Relaxed surfaces of MnCo2N3 (Imm2)

Miller indices refer to the conventional cell with roughly a = 3.0 Å, b = 9.0 Å, c = 4.3 Å. A slab's termination, or an adsorbate's site, needn't be the most stable one. Unless it was free, the lattice is the bulk crystal's, which may come from another functional.

A (010) slab (4 Co, 2 Mn and 6 N atoms), relaxed in RPBE:
12
Lattice="3.0433 0 0 0 4.278 0 0 0 21.7634" pbc="T T F"
N 1.522 3.207 7.116
Co 0 4.092 7.403
N 0 1.156 8.641
Mn 1.522 2.182 8.56
N 1.522 3.138 10.101
Co 0 4.218 10.118
Co 1.522 2.079 11.646
N 0 0.999 11.662
N 1.522 3.295 13.123
Mn 0 0.043 13.204
Co 1.522 1.953 14.36
N 0 1.068 14.647

A (010) slab with H added as an adsorbate (8 Co, 1 H, 4 Mn and 12 N atoms), relaxed in RPBE with the first 12 atoms held:
25
Lattice="3.0433 4.278 0 -3.0433 4.278 0 0 0 21.7634" pbc="T T F"
N -1.522 3.207 5.866
N 1.522 3.207 5.866
Co 0 4.092 6.153
Co 0 8.37 6.153
Mn -1.522 2.182 7.31
Mn 1.522 2.182 7.31
N 0 1.156 7.391
N 0 5.434 7.391
N -1.522 3.138 8.851
N 1.522 3.138 8.851
Co 0 4.218 8.868
Co 0 8.496 8.868
N 0 1.039 10.404
N 0 5.26 10.408
Co -1.483 6.388 10.402
Co 1.483 6.388 10.402
Mn 0 0.017 11.9
N -1.514 3.315 11.872
N 1.514 3.315 11.872
Mn 0 4.314 11.98
Co -1.476 6.245 13.102
Co 1.476 6.245 13.102
N 0 5.341 13.439
N 0 1.029 13.498
H 0 0.515 14.391

A (010) slab with OH added as an adsorbate (8 Co, 1 H, 4 Mn, 12 N and 1 O atoms), relaxed in RPBE with the first 12 atoms held:
26
Lattice="3.0433 4.278 0 -3.0433 4.278 0 0 0 21.7634" pbc="T T F"
N -1.522 3.207 5.866
N 1.522 3.207 5.866
Co 0 4.092 6.153
Co 0 8.37 6.153
Mn -1.522 2.182 7.31
Mn 1.522 2.182 7.31
N 0 1.156 7.391
N 0 5.434 7.391
N -1.522 3.138 8.851
N 1.522 3.138 8.851
Co 0 4.218 8.868
Co 0 8.496 8.868
N 0 1.022 10.379
N 0 5.286 10.397
Co -1.503 6.379 10.404
Co 1.503 6.379 10.404
Mn 0 8.488 11.839
N -1.461 3.261 11.894
N 1.461 3.261 11.894
Mn 0 4.42 11.952
N 0 0.815 13.293
Co -1.385 2.031 13.283
Co 1.385 2.031 13.283
N 0 5.548 13.322
O 0 2.882 14.472
H 0 3.863 14.468

A (010) slab with OH added as an adsorbate (8 Co, 1 H, 4 Mn, 12 N and 1 O atoms), relaxed in RPBE with the first 12 atoms held:
26
Lattice="3.0433 4.278 0 -3.0433 4.278 0 0 0 21.7634" pbc="T T F"
N -1.522 3.207 5.866
N 1.522 3.207 5.866
Co 0 4.092 6.153
Co 0 8.37 6.153
Mn -1.522 2.182 7.31
Mn 1.522 2.182 7.31
N 0 1.156 7.391
N 0 5.434 7.391
N -1.522 3.138 8.851
N 1.522 3.138 8.851
Co 0 4.218 8.868
Co 0 8.496 8.868
N 0.011 1.079 10.358
N -0.022 5.306 10.376
Co 1.488 6.399 10.411
Co -1.5 6.445 10.472
Mn 0.007 0.102 11.872
N -1.524 3.331 11.88
N 1.524 3.34 11.947
Mn -0.008 4.371 11.934
Co 1.528 6.281 13.113
N 0.001 1.11 13.308
N -0.008 5.413 13.337
Co 1.491 2.116 13.356
O 1.585 2.879 15.004
H -0.746 6.744 15.526
